Relaxed surfaces of SrY2O4 (Pnma)

Miller indices refer to the conventional cell with roughly a = 10.1 Å, b = 3.4 Å, c = 11.9 Å. A slab's termination, or an adsorbate's site, needn't be the most stable one. Unless it was free, the lattice is the bulk crystal's, which may come from another functional.

A (010) slab (64 O, 16 Sr and 32 Y atoms), relaxed in r2SCAN:
112
Lattice="10.0724 0 0 0 11.9203 0 0 0 27.3324" pbc="T T F"
O 0.099 8.911 7.513
O 5.135 8.969 7.513
O 4.406 0.874 7.831
Y 9.53 1.283 7.825
Y 4.494 4.677 7.825
O 9.442 5.086 7.831
O 1.374 0.08 7.905
O 7.509 1.922 7.867
O 2.473 4.038 7.867
O 6.41 5.88 7.905
Y 9.024 7.111 7.928
Sr 2.331 7.757 7.866
Sr 7.367 10.123 7.866
Y 3.987 10.77 7.928
Sr 2.62 1.839 9.18
Sr 7.656 4.121 9.18
Y 5.957 1.308 9.279
Y 0.921 4.652 9.279
O 3.787 6.255 9.26
Y 5.714 7.446 9.275
Y 0.678 10.434 9.275
O 8.823 11.626 9.26
O 0.051 2.524 9.372
O 5.087 3.436 9.372
O 7.846 8.216 9.428
O 2.81 9.664 9.428
O 0.706 6.928 9.451
O 5.743 10.952 9.451
O 1.263 0.124 11.107
O 4.309 0.928 11.106
Y 9.372 1.296 11.129
O 7.252 2.038 11.121
O 2.216 3.923 11.121
Y 4.336 4.664 11.129
O 9.346 5.032 11.106
O 6.299 5.836 11.107
O 5.096 8.557 11.126
O 0.06 9.323 11.126
Y 9.251 7.272 11.211
Sr 2.527 7.743 11.23
Sr 7.563 10.138 11.23
Y 4.215 10.608 11.211
Y 5.846 1.334 12.743
Sr 2.503 1.774 12.695
Sr 7.54 4.186 12.695
Y 0.809 4.626 12.743
O 10.012 2.551 12.774
O 4.975 3.409 12.774
O 3.766 6.178 12.807
O 0.727 6.902 12.835
Y 5.788 7.298 12.796
O 7.91 8.073 12.85
O 2.874 9.807 12.85
Y 0.752 10.582 12.796
O 5.763 10.979 12.835
O 8.803 11.703 12.807
O 1.27 0.218 14.525
O 4.309 0.942 14.498
Y 9.321 1.338 14.536
O 7.198 2.113 14.483
O 2.162 3.847 14.483
Y 4.284 4.622 14.536
O 9.345 5.018 14.498
O 6.306 5.743 14.525
Y 9.263 7.294 14.589
Sr 2.533 7.734 14.637
O 5.097 8.511 14.558
O 0.061 9.369 14.558
Sr 7.569 10.146 14.637
Y 4.227 10.586 14.589
Y 5.857 1.312 16.122
Sr 2.509 1.783 16.102
Sr 7.546 4.178 16.102
Y 0.821 4.648 16.122
O 10.013 2.597 16.206
O 4.977 3.363 16.206
O 3.773 6.084 16.225
O 0.727 6.889 16.227
Y 5.737 7.256 16.203
O 7.857 7.998 16.212
O 2.82 9.883 16.212
Y 0.701 10.624 16.203
O 5.763 10.992 16.227
O 8.809 11.796 16.225
O 4.33 0.968 17.881
O 7.262 2.256 17.904
O 2.226 3.704 17.904
O 9.366 4.992 17.881
O 4.986 8.485 17.961
O 10.022 9.396 17.961
O 1.249 0.295 18.073
Y 9.394 1.486 18.057
Y 4.358 4.474 18.057
O 6.286 5.665 18.073
Y 9.151 7.269 18.054
Y 4.115 10.612 18.054
Sr 2.417 7.8 18.152
Sr 7.453 10.081 18.152
Y 6.085 1.15 19.404
Y 1.049 4.81 19.404
O 3.662 6.04 19.428
O 8.698 11.84 19.428
Sr 2.705 1.797 19.466
Sr 7.741 4.163 19.466
O 0.631 6.834 19.501
Y 5.579 7.243 19.507
O 7.6 7.882 19.466
O 2.564 9.999 19.466
Y 0.543 10.637 19.507
O 5.667 11.046 19.501
O 4.938 2.951 19.82
O 9.974 3.009 19.82

A (010) slab (96 O, 24 Sr and 48 Y atoms), relaxed in r2SCAN with the first 56 atoms held:
168
Lattice="10.0724 0 0 0 11.9203 0 0 0 34.1509" pbc="T T F"
O 1.267 0.237 14.519
O 4.281 0.922 14.519
Y 9.296 1.317 14.519
O 7.165 2.087 14.519
O 2.129 3.873 14.519
Y 4.26 4.643 14.519
O 9.317 5.038 14.519
O 6.303 5.723 14.519
Y 9.298 7.297 14.519
Sr 2.546 7.744 14.519
O 5.184 8.536 14.519
O 0.148 9.344 14.519
Sr 7.582 10.137 14.519
Y 4.262 10.584 14.519
Y 5.811 1.336 16.223
Sr 2.49 1.783 16.223
O 9.924 2.576 16.223
O 4.888 3.384 16.223
Sr 7.527 4.177 16.223
Y 0.774 4.624 16.223
O 3.77 6.198 16.223
O 0.755 6.882 16.223
Y 5.813 7.277 16.223
O 7.943 8.047 16.223
O 2.907 9.833 16.223
Y 0.777 10.603 16.223
O 5.791 10.998 16.223
O 8.806 11.683 16.223
O 1.267 0.237 17.928
O 4.281 0.922 17.928
Y 9.296 1.317 17.928
O 7.165 2.087 17.928
O 2.129 3.873 17.928
Y 4.26 4.643 17.928
O 9.317 5.038 17.928
O 6.303 5.723 17.928
Y 9.298 7.297 17.928
Sr 2.546 7.744 17.928
O 5.184 8.536 17.928
O 0.148 9.344 17.928
Sr 7.582 10.137 17.928
Y 4.262 10.584 17.928
Y 5.811 1.336 19.632
Sr 2.49 1.783 19.632
O 9.924 2.576 19.632
O 4.888 3.384 19.632
Sr 7.527 4.177 19.632
Y 0.774 4.624 19.632
O 3.77 6.198 19.632
O 0.755 6.882 19.632
Y 5.813 7.277 19.632
O 7.943 8.047 19.632
O 2.907 9.833 19.632
Y 0.777 10.603 19.632
O 5.791 10.998 19.632
O 8.806 11.683 19.632
O 0.1 8.903 7.487
O 5.136 8.978 7.487
O 4.385 0.884 7.846
Y 9.512 1.302 7.827
Y 4.476 4.658 7.827
O 9.421 5.076 7.846
Sr 2.324 7.755 7.838
Sr 7.36 10.126 7.838
O 1.351 0.092 7.893
O 7.489 1.928 7.883
O 2.453 4.032 7.883
O 6.387 5.868 7.893
Y 9.017 7.102 7.899
Y 3.981 10.779 7.899
Sr 2.596 1.827 9.216
Sr 7.632 4.134 9.216
Y 5.941 1.312 9.298
Y 0.905 4.648 9.298
O 3.774 6.258 9.252
Y 5.707 7.44 9.257
Y 0.671 10.441 9.257
O 8.81 11.622 9.252
O 0.034 2.526 9.387
O 5.07 3.434 9.387
O 0.702 6.927 9.43
O 7.845 8.21 9.4
O 2.809 9.67 9.4
O 5.738 10.953 9.43
O 1.255 0.136 11.089
O 4.297 0.928 11.118
Y 9.358 1.301 11.129
O 7.234 2.028 11.142
O 2.198 3.932 11.142
Y 4.321 4.659 11.129
O 9.333 5.032 11.118
O 6.291 5.824 11.089
O 5.106 8.557 11.108
O 0.069 9.323 11.108
Y 9.256 7.266 11.175
Sr 2.529 7.738 11.178
Sr 7.565 10.142 11.178
Y 4.22 10.614 11.175
Y 5.823 1.344 12.784
Sr 2.495 1.776 12.757
O 9.976 2.545 12.792
O 4.94 3.415 12.792
Sr 7.531 4.184 12.757
Y 0.786 4.616 12.784
O 3.766 6.197 12.798
O 0.736 6.894 12.804
Y 5.803 7.287 12.784
O 7.928 8.074 12.826
O 2.892 9.806 12.826
Y 0.767 10.593 12.784
O 5.773 10.987 12.804
O 8.803 11.683 12.798
O 4.3 0.933 21.347
O 7.181 2.114 21.325
O 2.145 3.846 21.325
O 9.336 5.027 21.347
O 1.27 0.237 21.353
Y 9.306 1.327 21.367
Y 4.27 4.633 21.367
O 6.306 5.723 21.353
Y 9.286 7.304 21.367
Sr 2.541 7.736 21.394
O 5.132 8.505 21.359
O 0.096 9.375 21.359
Sr 7.577 10.144 21.394
Y 4.25 10.576 21.367
Y 5.853 1.306 22.976
Sr 2.507 1.778 22.973
O 10.003 2.597 23.043
O 4.967 3.363 23.043
Sr 7.543 4.182 22.973
Y 0.817 4.654 22.976
O 0.74 6.888 23.033
Y 5.751 7.261 23.022
O 7.875 7.988 23.009
O 2.838 9.892 23.009
Y 0.715 10.619 23.022
O 5.776 10.992 23.033
O 3.781 6.096 23.062
O 8.817 11.784 23.062
O 4.334 0.967 24.721
O 9.37 4.993 24.721
O 7.263 2.25 24.751
O 2.227 3.71 24.751
O 5.003 8.486 24.764
O 10.039 9.395 24.764
O 1.263 0.298 24.899
Y 9.402 1.48 24.894
Y 4.365 4.48 24.894
O 6.299 5.662 24.899
Y 9.167 7.273 24.853
Sr 2.44 7.787 24.935
Sr 7.477 10.094 24.935
Y 4.131 10.608 24.853
Y 6.092 1.141 26.251
Sr 2.712 1.795 26.313
Sr 7.748 4.165 26.313
Y 1.056 4.819 26.251
O 3.685 6.052 26.258
O 0.652 6.845 26.305
Y 5.597 7.263 26.324
O 7.619 7.888 26.268
O 2.583 9.992 26.268
Y 0.561 10.618 26.324
O 5.688 11.036 26.305
O 8.722 11.828 26.258
O 4.937 2.943 26.664
O 9.973 3.018 26.664
